Relaxed surfaces of C6Te5In4 (P3)

Miller indices refer to the conventional cell with roughly a = 4.3 Å, c = 46.7 Å. A slab's termination, or an adsorbate's site, needn't be the most stable one. Unless it was free, the lattice is the bulk crystal's, which may come from another functional.

A (0001) slab (12 C, 8 In and 10 Te atoms), relaxed in r2SCAN+rVV10 with the first 15 atoms held:
30
Lattice="4.2707 0 0 -2.1353 3.6985 0 0 0 57.3544" pbc="T T F"
In 0 0 13.066
Te 2.135 1.233 14.56
Te 0 0 17.908
In 2.135 1.233 19.304
In 2.135 1.233 22.081
Te 0 0 23.489
Te 0 2.466 26.852
In 0 0 28.249
In 0 0 31.025
Te 0 2.466 32.435
Te 0 0 35.818
In 0 2.466 37.198
Te 0 2.466 39.919
In 0 0 41.718
Te 2.135 1.233 43.212
Te 0 0 7.161
In 0 2.466 8.546
Te 0 2.466 11.263
C 0 0 46.843
C 1.424 0 46.846
C -0.712 1.233 46.846
C 0 2.466 46.843
C 1.424 2.465 46.846
C 2.135 1.233 46.85
C 1.424 0 50.184
C 2.847 0 50.185
C -0.712 1.233 50.184
C 0.711 1.233 50.185
C -1.424 2.466 50.185
C 1.424 2.465 50.184

A (0001) slab (12 C, 8 In and 10 Te atoms), relaxed in r2SCAN+rVV10 with the first 15 atoms held:
30
Lattice="4.2707 0 0 -2.1353 3.6985 0 0 0 57.3019" pbc="T T F"
Te 0 0 14.09
In 0 2.466 15.468
Te 0 2.466 18.19
In 0 0 19.986
Te 2.135 1.233 21.48
Te 0 0 24.829
In 2.135 1.233 26.224
In 2.135 1.233 29.001
Te 0 0 30.409
Te 0 2.466 33.772
In 0 0 35.169
In 0 0 37.946
Te 0 2.466 39.355
Te 0 0 42.738
In 0 2.466 44.118
C 0 0 7.173
C 1.424 0 7.174
C -0.712 1.233 7.174
C 2.135 1.233 7.174
C 0 2.466 7.173
C 1.424 2.466 7.174
C 1.424 0 10.511
C 2.847 0 10.511
C -0.712 1.233 10.511
C 0.712 1.233 10.511
C -1.424 2.465 10.511
C 1.424 2.465 10.511
Te 0 2.466 46.837
In 0 0 48.646
Te 2.135 1.233 50.132
